Relaxed structures from a DFT study of these cases:
- N on O's site with added H near the interface of amorphous Al2O3 on amorphous InGaZnO4
- N on O's site near the interface of amorphous Al2O3 on amorphous InGaZnO4

They can include metastable forms and reference structures, such as a clean host or a free molecule. Learned potentials proposed many of the starting structures, and made any amorphous part.

A periodic cell (Al52Ga20In20NO157Zn20, charge +3, net moment 2 μB), relaxed in r2SCAN:
270
Lattice="11 0 0 0 11 0 0 0 25.6374" pbc="T T T"
O 7.514 9.41 0.18
O 0.471 10.077 0.255
In 2.516 3.881 0.43
Zn 3.43 0.584 0.693
O 5.787 7.08 0.681
In 9.465 9.561 0.738
Zn 6.384 10.739 0.845
O 5.729 3.094 1.127
Ga 5.636 5.172 1.06
In 3.675 7.48 1.072
O 1.502 7.821 1.142
O 9.131 4.291 1.253
O 3.795 5.341 1.253
In 0.197 6.215 1.262
Zn 10.699 3.091 1.548
O 10.861 1.179 1.617
O 3.508 9.825 1.559
O 2.905 2.192 1.656
Zn 1.618 9.666 1.882
O 0.846 4.481 2.252
O 8.569 7.57 2.333
O 5.93 0.195 2.624
Ga 6.014 2.082 2.598
O 8.917 10.363 2.62
N 9.676 7.206 2.718
O 6.424 5.279 2.833
Zn 8.161 4.229 2.981
O 4.436 7.647 3.075
Ga 10.399 0.325 3.187
O 7.704 2.266 3.215
Ga 2.896 2.036 3.471
O 0.517 9.744 3.481
In 4.335 9.804 3.546
O 1.262 6.778 3.637
O 4.719 2.559 3.862
O 2.917 0.305 4.014
Ga 1.417 4.885 3.971
Zn 5.024 4.614 4.086
In 6.279 7.169 4.094
Ga 10.988 7.997 4.08
In 7.498 10.636 4.2
O 1.701 3.006 4.423
Zn 3.108 7.079 4.465
O 9.305 4.093 4.56
O 3.251 5.14 4.579
O 6.05 9.229 4.646
O 10.243 1.237 4.734
Zn 8.46 2.288 5.031
O 8.029 6.947 5.133
Zn 1.756 10.169 5.067
O 3.164 8.84 5.209
O 6.275 4.032 5.508
Ga 5.496 2.365 5.638
Zn 10.974 3.031 5.58
O 6.792 1.074 5.709
O 0.791 4.962 5.795
O 10.745 8.168 5.824
O 8.706 10.144 5.844
O 5.191 6.654 5.93
In 8.292 5.087 6.055
In 2.661 4.077 6.413
O 3.921 2.275 6.551
In 8.75 8.238 6.742
In 4.723 8.49 6.719
Zn 0.288 6.494 6.837
O 1.021 10.692 6.769
In 9.989 0.429 6.937
O 9.376 2.495 6.867
Zn 2.488 1.022 7.175
O 1.25 2.642 7.199
O 4.497 10.523 7.205
Zn 5.631 5.431 7.445
O 9.444 6.293 7.467
O 1.739 7.492 7.61
In 6.572 10.907 7.638
O 6.889 8.757 7.706
O 7.393 4.522 7.859
Ga 0.948 9.128 7.853
O 3.988 4.477 7.957
O 8.457 0.385 8.432
O 6.042 1.916 8.479
Ga 4.358 2.721 8.545
O 10.191 8.971 8.471
In 8.046 2.626 8.551
O 4.288 8.328 8.836
O 3.288 1.18 9.018
In 0.302 3.11 8.992
Ga 3.954 10.217 9.033
Zn 8.5 5.586 9.098
O 2.077 9.748 9.245
O 10.953 1.04 9.262
O 5.929 6.136 9.327
Zn 2.448 7.444 9.399
O 9.469 3.863 9.628
In 6.303 8.201 9.704
O 5.679 10.438 9.836
Zn 1.647 0.439 10.037
O 1.792 3.97 10.052
Ga 10.053 7.96 10.073
O 8.328 7.174 10.22
In 9.388 0.23 10.419
O 4.572 3.4 10.371
Ga 4.771 5.275 10.445
O 0.521 6.935 10.366
Zn 6.017 1.33 10.512
O 7.917 1.775 10.611
O 3.267 6.412 10.765
Ga 2.92 3.013 11.239
O 9.802 9.392 11.266
O 2.109 1.414 11.591
In 1.244 5.398 11.64
In 9.128 3.041 11.744
O 3.387 9.348 11.825
Zn 7.537 6.412 11.995
Ga 4.223 7.529 12.004
O 5.904 8.493 11.96
O 5.453 5.944 12.094
O 5.163 1.259 12.226
O 10.971 3.7 12.257
Zn 4.983 10.355 12.325
O 10.085 1.045 12.355
O 8.11 4.676 12.451
O 2.853 4.228 12.579
Ga 0.862 1.251 12.919
Ga 9.805 8.968 13.068
O 8.296 7.829 13.24
Ga 2.262 9.117 13.284
O 0.525 8.278 13.409
Zn 4.361 4.906 13.483
O 3.224 7.346 13.509
Ga 5.945 2.027 13.664
O 7.823 2.204 13.705
O 0.597 5.612 13.664
Ga 6.673 8.49 13.791
O 1.458 10.757 13.824
O 5.882 3.825 14.024
Al 0.027 4.005 14.072
Al 7.715 4.118 14.08
O 6.224 10.241 14.053
O 0.732 2.373 14.338
O 9.503 10.044 14.53
Al 0.627 7.002 14.651
In 9.287 1.148 14.827
O 9.391 3.82 14.857
O 7.432 5.623 15.066
O 3.05 9.259 15.082
O 5.712 7.65 15.234
Al 3.607 7.538 15.321
O 5.319 1.486 15.361
O 4.106 5.718 15.354
O 10.173 7.283 15.586
Al 1.861 10.461 15.573
Al 6.157 10.96 15.665
O 3.023 3.397 15.768
O 1.946 6.796 15.757
Al 5.799 5.747 15.86
O 0.635 4.253 16.023
Al 9.791 9.032 15.99
Al 1.355 2.509 16.063
Al 2.421 5.057 16.051
Al 8.622 6.535 16.059
O 7.803 0.336 16.229
O 2.189 0.989 16.285
O 8.162 8.308 16.335
Al 4.569 2.794 16.378
O 0.414 9.703 16.37
O 10.483 1.894 16.541
Al 9.789 3.613 16.688
O 5.71 4.142 16.794
O 5.506 9.793 16.807
Al 6.496 8.268 16.935
O 8.049 2.835 17.24
O 8.924 5.187 17.206
O 3.941 7.695 17.274
O 6.651 6.433 17.387
Al 7.266 4.355 17.618
O 2.69 10.18 17.734
Al 7.869 1.179 17.784
O 2.478 5.222 17.822
Al 4.155 9.34 17.84
O 4.247 1.938 17.881
O 1.508 2.588 18.046
Al 2.592 1.049 18.121
Al 0.948 9.598 18.083
Al 2.711 6.889 18.297
O 10.297 3.549 18.531
Al 10.848 1.807 18.627
O 1.351 7.955 18.568
O 10.179 9.11 18.615
O 6.458 0.557 18.677
Al 1.16 4.309 18.656
O 6.753 8.539 18.721
O 9.275 0.846 18.794
O 0.824 0.226 18.851
O 0.133 5.743 19.039
Al 7.212 6.831 19.144
O 7.466 4.727 19.343
Al 9.45 5.063 19.279
Al 10.691 7.463 19.319
Al 5.048 1.509 19.417
O 8.94 6.841 19.37
O 4.552 9.362 19.633
Al 9.457 10.324 19.67
Al 6.374 9.991 19.791
O 3.34 0.874 19.873
O 3.498 6.744 19.889
O 1.975 4.216 20.294
O 5.965 6.41 20.348
O 5.901 2.819 20.398
O 0.423 1.951 20.471
O 7.975 10.17 20.542
Al 0.923 0.233 20.734
Al 6.112 4.643 20.719
Al 4.842 7.779 20.701
O 5.554 0.34 20.926
O 2.02 9.79 20.879
Al 2.989 5.483 21.004
Al 3.719 10.449 20.951
O 9.708 4.749 21.066
O 0.077 7.519 21.055
O 10.401 10.401 21.119
Al 1.354 3.025 21.442
O 6.192 8.759 21.493
Al 6.483 1.689 21.692
O 4.401 4.596 21.656
Al 0.129 5.804 21.831
Al 1.664 8.182 21.765
O 3.629 8.293 21.974
O 1.905 6.34 22.081
Al 7.626 9.508 22.128
O 8.185 2.131 22.182
Al 8.726 3.878 22.224
O 7.141 4.727 22.241
O 2.74 2.401 22.402
O 0.949 0.474 22.591
O 0.628 4.077 22.599
O 3.833 10.891 22.801
Al 4.141 3.336 22.876
Al 10.63 10.199 22.872
O 9.091 9.024 23.026
O 5.573 2.273 23.117
O 7.074 10.986 23.135
Al 2.453 0.88 23.289
O 0.785 8.855 23.324
O 10.307 6.074 23.386
Al 6.617 5.711 23.619
O 5.131 6.518 23.614
Al 4.166 7.93 23.591
Al 8.354 1.183 23.732
Al 5.34 10.775 23.72
O 9.258 3.813 23.938
Al 9.432 7.468 23.858
O 9.874 0.382 24.249
Al 0.002 4.321 24.198
O 7.716 7.031 24.176
O 5.401 9.088 24.267
O 4.032 3.408 24.645
O 2.896 8.071 24.77
O 2.102 0.832 24.973
Al 5.642 2.541 25.02
O 6.615 4.593 25.041
Al 1.146 8.472 25.043
O 7.52 1.99 25.084
Al 6.586 8.053 25.124
O 5.179 0.714 25.266
O 0.337 2.794 25.264
O 1.075 5.258 25.278
Al 0.362 0.964 25.444
Ga 8.214 3.69 25.447
O 10.265 7.805 25.429

A periodic cell (Al52Ga20In20NO157Zn20, charge +1), relaxed in r2SCAN:
270
Lattice="11 0 0 0 11 0 0 0 25.6374" pbc="T T T"
O 7.604 9.515 0.18
O 0.372 10.037 0.291
In 2.46 3.927 0.483
Zn 3.42 0.574 0.718
O 5.779 7.106 0.677
Zn 6.71 0.051 0.806
O 5.72 3.139 1.112
Ga 5.607 5.186 1.094
In 3.64 7.519 1.074
O 1.485 7.785 1.129
In 9.464 9.166 1.07
O 3.774 5.387 1.214
O 9.137 4.258 1.263
In 0.043 6.234 1.303
Zn 10.731 3.099 1.571
O 3.428 9.831 1.595
O 10.924 1.204 1.667
O 2.917 2.204 1.662
Zn 1.534 9.614 1.892
O 0.894 4.496 2.248
O 8.293 7.443 2.193
N 9.748 7.519 2.466
O 5.926 0.284 2.56
Ga 5.962 2.184 2.631
O 8.868 10.496 2.65
O 6.401 5.286 2.854
Zn 8.159 4.292 2.979
O 4.512 7.676 3.047
Ga 10.416 0.348 3.204
O 7.68 2.325 3.199
Ga 2.896 2.059 3.482
O 0.495 9.78 3.525
In 4.362 9.846 3.509
In 6.667 7.363 3.587
O 1.218 6.833 3.712
O 4.679 2.631 3.875
Ga 1.432 4.945 3.966
Ga 10.753 7.956 4.013
O 2.963 0.342 4.096
In 7.48 10.757 4.16
O 1.712 3.046 4.443
Zn 5.157 5.043 4.447
Zn 3.08 7.157 4.366
O 9.285 4.158 4.582
O 3.245 5.221 4.627
O 6.119 9.239 4.565
O 10.199 1.272 4.756
Zn 8.403 2.391 5.04
Zn 1.765 10.102 5.033
O 8.063 7.022 5.112
O 3.251 8.86 5.209
Zn 10.94 3.093 5.548
O 6.389 3.971 5.514
Ga 5.446 2.398 5.575
O 6.78 1.148 5.66
O 0.775 4.968 5.798
O 10.728 8.24 5.798
O 5.34 6.529 5.951
O 8.553 10.232 5.958
In 8.217 5.173 6.051
In 2.651 4.101 6.405
O 3.917 2.28 6.559
In 4.919 8.445 6.561
In 8.78 8.259 6.729
Zn 0.267 6.528 6.76
O 1.023 10.694 6.752
In 10.011 0.474 6.887
O 9.379 2.529 6.894
Zn 2.431 1.063 7.131
O 4.707 10.481 7.14
O 1.229 2.66 7.192
O 9.444 6.31 7.467
In 6.75 10.886 7.471
Zn 5.624 5.47 7.572
O 1.706 7.476 7.601
O 6.958 8.726 7.743
Ga 0.953 9.125 7.836
O 7.393 4.551 7.902
O 3.987 4.455 7.97
O 8.52 0.417 8.455
O 6.067 1.861 8.497
Ga 4.382 2.685 8.509
O 10.212 8.989 8.5
In 8.04 2.643 8.557
O 4.345 8.285 8.696
O 3.314 1.131 8.945
Ga 4.029 10.187 8.894
In 0.29 3.1 8.984
Zn 8.549 5.596 9.102
O 2.155 9.716 9.185
O 0.018 1.038 9.335
Zn 2.557 7.435 9.308
O 5.926 6.114 9.436
O 9.472 3.859 9.651
In 6.293 8.192 9.698
Zn 1.731 0.385 10.025
O 5.596 10.366 9.975
O 1.782 3.951 10.054
Ga 10.054 7.959 10.076
O 8.327 7.174 10.237
In 9.428 0.23 10.431
O 4.564 3.359 10.362
O 0.493 6.913 10.383
Zn 6.031 1.304 10.481
Ga 4.746 5.228 10.504
O 7.935 1.753 10.636
O 3.259 6.412 10.749
Ga 2.91 2.989 11.224
O 9.803 9.388 11.288
O 2.127 1.381 11.593
In 1.242 5.397 11.622
In 9.123 3.042 11.749
O 3.361 9.294 11.836
Zn 7.506 6.398 11.983
Ga 4.2 7.491 12.031
O 5.894 8.428 11.983
Zn 4.997 10.319 12.14
O 5.179 1.233 12.21
O 5.411 5.9 12.151
O 10.956 3.711 12.254
O 10.088 1.04 12.432
O 8.071 4.658 12.453
O 2.86 4.22 12.55
Ga 0.886 1.236 12.934
Ga 9.795 8.929 13.077
O 8.286 7.797 13.254
Ga 2.263 9.101 13.303
O 0.523 8.263 13.429
Zn 4.34 4.856 13.525
O 3.201 7.314 13.538
Ga 5.939 1.98 13.663
O 7.814 2.189 13.725
O 0.637 5.596 13.674
Ga 6.66 8.48 13.792
O 1.467 10.744 13.85
O 5.865 3.778 14.047
O 6.253 10.233 14.047
Al 0.039 3.998 14.061
Al 7.699 4.092 14.085
O 0.816 2.407 14.315
O 9.502 10.001 14.543
Al 0.642 6.983 14.663
In 9.281 1.099 14.796
O 9.4 3.83 14.841
O 7.418 5.597 15.071
O 3.055 9.238 15.098
O 5.706 7.633 15.243
Al 3.608 7.52 15.339
O 5.315 1.455 15.373
O 4.102 5.701 15.378
O 10.178 7.252 15.591
Al 1.876 10.443 15.598
Al 6.162 10.931 15.66
O 3.033 3.387 15.783
O 1.946 6.782 15.79
Al 5.795 5.734 15.877
O 0.639 4.243 16.043
Al 8.622 6.506 16.049
Al 9.798 9.001 16.005
Al 1.361 2.499 16.058
Al 2.421 5.042 16.075
O 7.807 0.307 16.229
O 2.196 0.981 16.291
O 8.167 8.275 16.34
Al 4.574 2.77 16.387
O 0.419 9.681 16.375
O 10.484 1.877 16.485
Al 9.787 3.59 16.67
O 5.708 4.123 16.805
O 5.507 9.772 16.807
Al 6.5 8.252 16.94
O 8.044 2.811 17.228
O 8.908 5.161 17.2
O 3.943 7.676 17.291
O 6.638 6.422 17.394
Al 7.263 4.326 17.626
O 2.693 10.162 17.72
Al 7.868 1.155 17.779
O 2.491 5.201 17.846
Al 4.16 9.324 17.849
O 4.245 1.925 17.897
O 1.503 2.577 18.045
Al 2.591 1.036 18.13
Al 0.95 9.582 18.09
Al 2.709 6.875 18.312
O 10.284 3.52 18.512
Al 10.853 1.795 18.645
O 1.345 7.937 18.556
O 10.174 9.095 18.61
O 6.454 0.544 18.672
Al 1.144 4.297 18.653
O 6.765 8.531 18.72
O 0.836 0.217 18.835
O 9.285 0.825 18.774
O 0.105 5.731 18.964
Al 7.203 6.817 19.149
O 7.456 4.713 19.344
Al 9.44 5.04 19.267
Al 10.685 7.44 19.308
Al 5.048 1.494 19.437
O 8.931 6.823 19.373
O 4.553 9.348 19.632
Al 9.457 10.313 19.673
Al 6.371 9.977 19.799
O 3.328 0.853 19.883
O 3.469 6.746 19.916
O 1.91 4.233 20.319
O 5.946 6.399 20.336
O 5.9 2.807 20.412
O 0.425 1.94 20.457
O 7.972 10.192 20.542
Al 0.952 0.218 20.723
Al 6.1 4.634 20.741
Al 4.835 7.768 20.723
O 2.027 9.758 20.846
O 5.543 0.337 20.921
O 9.722 4.694 21.03
Al 2.96 5.481 21.027
O 0.097 7.477 21.032
Al 3.72 10.425 20.977
O 10.422 10.396 21.099
Al 1.325 3.008 21.468
O 6.2 8.761 21.468
O 4.375 4.574 21.625
Al 6.464 1.681 21.733
Al 0.112 5.777 21.849
Al 1.657 8.179 21.782
O 3.638 8.316 21.988
O 1.893 6.329 22.127
Al 7.61 9.535 22.134
O 8.161 2.16 22.188
Al 8.723 3.914 22.25
O 7.144 4.774 22.252
O 2.731 2.41 22.416
O 0.995 0.473 22.543
O 0.594 4.054 22.632
O 3.85 10.904 22.819
Al 4.115 3.367 22.898
Al 10.63 10.226 22.869
O 9.084 9.04 22.972
O 7.043 0.026 23.123
O 5.566 2.338 23.136
Al 2.456 0.882 23.316
O 10.14 6.027 23.294
O 0.794 8.879 23.295
O 5.055 6.449 23.53
Al 6.595 5.756 23.644
Al 4.168 7.909 23.612
Al 8.377 1.214 23.733
Al 9.39 7.481 23.807
Al 5.332 10.752 23.783
O 9.229 3.729 23.973
O 9.915 0.445 24.15
Al 10.97 4.228 24.246
O 7.666 7.1 24.185
O 5.426 9.059 24.274
O 3.973 3.417 24.662
O 2.878 8.094 24.757
O 2.071 0.756 24.987
Al 5.576 2.556 25.028
O 6.617 4.612 25.043
Al 1.091 8.457 25.042
O 7.509 1.928 25.146
Al 6.648 8.151 25.231
O 5.171 0.734 25.281
O 0.344 2.74 25.283
O 0.956 5.248 25.306
O 10.307 7.768 25.287
Al 0.325 0.89 25.486
Ga 8.173 3.669 25.49

A periodic cell (Al52Ga20In20NO157Zn20, charge -1), relaxed in r2SCAN:
270
Lattice="11 0 0 0 11 0 0 0 25.6374" pbc="T T T"
O 7.591 9.49 0.187
O 0.271 9.918 0.238
Ga 8.263 3.683 0.294
In 2.538 3.955 0.506
O 5.708 7.177 0.623
Zn 7.005 0.251 0.741
Zn 3.547 0.544 0.693
Ga 5.673 5.282 1.034
O 8.92 5.263 0.97
In 3.581 7.527 1.083
O 1.424 7.723 1.12
In 9.397 9.039 1.092
O 5.86 3.224 1.165
In 10.914 6.168 1.202
O 3.832 5.39 1.295
O 9.061 2.64 1.631
O 3.331 9.819 1.61
O 0.396 0.983 1.742
O 3.085 2.213 1.657
Zn 10.961 2.908 1.655
Zn 1.443 9.613 1.854
O 0.928 4.477 2.189
O 5.801 0.292 2.352
O 8.735 10.665 2.428
N 9.622 7.471 2.497
Ga 5.753 2.12 2.571
Zn 8.287 6.082 2.663
O 6.396 5.558 2.827
Ga 10.339 0.302 3.071
O 4.33 7.709 3.097
Ga 2.806 2.043 3.457
Zn 8.812 2.924 3.51
O 0.374 9.737 3.497
In 4.265 9.902 3.503
O 7.121 2.12 3.821
O 1.098 6.741 3.757
O 4.572 2.701 3.896
Zn 5.001 4.711 3.967
Ga 1.357 4.902 3.982
Ga 10.68 7.943 3.957
In 7.39 10.947 4.148
O 2.891 0.379 4.179
Zn 2.905 7.132 4.298
In 6.028 7.358 4.348
O 1.609 3.035 4.389
O 10.066 1.434 4.486
O 9.559 4.341 4.508
O 6.021 9.425 4.487
O 3.234 5.191 4.564
Zn 1.569 10.172 5.019
O 7.886 6.902 5.091
O 2.974 8.86 5.137
Ga 5.725 2.442 5.49
O 6.177 4.256 5.524
O 8.748 10.068 5.511
Zn 10.954 3.126 5.579
O 10.661 8.145 5.773
O 0.914 4.962 5.949
O 6.613 0.927 5.958
In 8.279 5.01 5.963
O 5.028 6.84 6.151
In 2.784 4.03 6.384
In 9.794 0.558 6.476
O 4.16 2.332 6.591
In 8.681 8.251 6.622
Zn 0.297 6.567 6.739
O 0.839 10.749 6.737
In 3.858 8.313 6.959
Zn 2.724 0.942 7.078
O 9.745 2.604 7.085
O 1.494 2.519 7.166
O 4.152 10.413 7.323
Zn 5.646 5.391 7.365
O 9.419 6.318 7.417
O 1.751 7.705 7.631
In 6.36 10.832 7.67
O 7.427 4.434 7.798
O 7.037 8.825 7.822
Ga 0.81 9.306 7.904
O 4.002 4.508 8.046
O 8.439 0.409 8.148
In 8.088 2.554 8.511
Ga 4.407 2.709 8.55
O 10.115 9.051 8.635
O 6.075 1.88 8.655
In 0.25 3.038 8.768
Zn 8.544 5.512 9.027
O 3.32 1.177 9.126
O 4.185 8.341 9.071
Ga 3.871 10.241 9.227
O 5.921 6.12 9.258
O 1.946 9.777 9.36
O 10.931 1.139 9.6
Zn 2.246 7.622 9.6
O 9.445 3.814 9.652
In 6.297 8.15 9.661
O 5.685 10.4 9.842
O 1.687 3.885 10.01
In 9.346 10.921 9.991
Zn 1.638 0.532 10.118
Ga 9.98 7.894 10.135
O 8.313 7.06 10.235
Ga 4.676 5.277 10.298
O 4.541 3.411 10.386
O 0.486 6.928 10.395
Zn 6.106 1.286 10.56
O 8.059 1.508 10.592
O 3.194 6.399 10.757
Ga 2.881 2.997 11.187
O 9.746 9.361 11.305
In 1.206 5.313 11.591
O 2.197 1.387 11.714
In 9.216 2.846 11.694
O 3.392 9.347 11.819
O 5.435 5.913 11.995
Zn 7.523 6.257 11.956
Ga 4.227 7.493 11.962
O 5.903 8.469 11.957
O 5.217 1.215 12.242
O 10.973 3.663 12.263
Zn 5.026 10.316 12.343
O 8.127 4.516 12.389
O 2.837 4.224 12.536
O 10.12 1.06 12.763
Ga 0.943 1.259 13.037
Ga 9.8 8.927 13.099
O 8.311 7.73 13.218
Ga 2.301 9.115 13.314
Zn 4.362 4.885 13.408
O 0.555 8.274 13.414
O 3.269 7.347 13.502
O 0.596 5.605 13.64
Ga 5.928 2.026 13.689
O 7.779 2.168 13.779
Ga 6.698 8.425 13.758
O 1.537 10.743 13.909
O 5.875 3.834 14.016
Al 0.074 3.984 14.048
Al 7.761 4.041 14.046
O 6.263 10.18 14.055
O 1.002 2.504 14.342
Al 0.663 6.979 14.641
O 9.494 9.923 14.593
In 9.315 1.059 14.776
O 9.45 3.794 14.835
O 7.478 5.566 15.027
O 3.127 9.227 15.103
O 5.747 7.596 15.214
O 4.135 5.688 15.337
Al 3.66 7.502 15.316
O 5.321 1.436 15.378
O 10.221 7.23 15.606
Al 1.956 10.432 15.647
O 1.988 6.774 15.741
Al 6.195 10.916 15.659
O 3.083 3.395 15.837
Al 5.837 5.672 15.811
Al 8.658 6.479 16.033
Al 1.419 2.515 16.085
O 0.678 4.262 16.094
Al 2.465 5.046 16.082
Al 9.84 8.967 16.059
O 7.835 0.295 16.218
O 2.255 0.99 16.315
Al 4.603 2.747 16.414
O 8.197 8.231 16.355
O 0.476 9.66 16.375
O 10.543 1.865 16.472
Al 9.832 3.569 16.657
O 5.753 4.088 16.772
O 5.54 9.74 16.786
Al 6.521 8.205 16.923
O 8.081 2.795 17.23
O 8.934 5.136 17.184
O 3.973 7.657 17.291
O 6.653 6.378 17.358
Al 7.29 4.311 17.615
O 2.737 10.153 17.702
Al 7.901 1.14 17.77
Al 4.201 9.304 17.844
O 4.297 1.925 17.931
O 2.535 5.209 17.856
O 1.547 2.579 18.064
Al 0.993 9.579 18.089
Al 2.636 1.044 18.152
Al 2.744 6.873 18.335
O 10.32 3.507 18.491
O 6.486 0.523 18.641
Al 10.887 1.787 18.635
Al 1.158 4.305 18.631
O 1.38 7.94 18.56
O 10.193 9.09 18.566
O 6.755 8.493 18.704
O 0.875 0.208 18.827
O 9.325 0.807 18.753
O 0.118 5.745 18.873
Al 7.208 6.777 19.138
Al 9.463 5.036 19.213
O 7.475 4.727 19.325
O 8.945 6.823 19.333
Al 10.698 7.431 19.275
Al 5.115 1.498 19.473
O 4.56 9.336 19.627
Al 9.481 10.299 19.66
Al 6.386 9.957 19.789
O 3.339 0.873 19.893
O 3.462 6.74 19.951
O 1.868 4.253 20.345
O 5.948 6.377 20.33
O 0.445 1.923 20.445
O 5.982 2.792 20.444
O 7.994 10.175 20.511
Al 0.978 0.207 20.719
Al 4.853 7.756 20.743
Al 6.151 4.612 20.775
O 2.057 9.755 20.832
O 5.569 0.339 20.877
O 9.79 4.684 20.937
O 0.112 7.465 21.002
Al 3.755 10.448 20.961
Al 2.951 5.474 21.062
O 10.447 10.378 21.086
O 6.216 8.764 21.447
Al 1.294 3.004 21.48
O 4.376 4.561 21.625
Al 6.588 1.649 21.813
Al 0.069 5.771 21.822
Al 1.663 8.18 21.773
O 3.625 8.285 21.992
Al 7.593 9.612 22.14
O 8.252 2.328 22.221
O 1.842 6.294 22.162
O 7.186 4.852 22.278
Al 8.866 4.191 22.38
O 1.01 0.477 22.529
O 2.695 2.452 22.483
O 0.47 3.997 22.653
O 3.873 10.938 22.77
Al 4.134 3.369 22.917
Al 10.613 10.243 22.877
O 6.988 0.102 23.007
O 9.065 9.067 22.976
O 5.599 2.391 23.121
O 9.77 5.926 23.07
Al 2.473 0.861 23.315
O 0.787 8.877 23.264
O 5.024 6.453 23.537
Al 4.15 7.925 23.622
Al 6.569 5.757 23.685
Al 8.701 1.71 23.842
Al 9.283 7.452 23.757
Al 5.355 10.84 23.764
O 9.998 0.53 24.167
O 9.306 3.518 24.16
O 7.578 7.155 24.181
O 5.372 9.126 24.239
Al 0.077 3.95 24.343
O 4.029 3.466 24.684
O 2.841 8.059 24.752
O 2.146 0.557 24.976
Al 5.698 2.65 25.014
O 6.629 4.573 25.041
Al 1.045 8.394 25.011
O 5.2 0.82 25.244
O 7.508 1.949 25.167
O 0.964 5.162 25.236
O 10.304 7.658 25.177
Al 6.573 8.229 25.19
O 0.558 2.584 25.351
Al 0.437 0.746 25.519
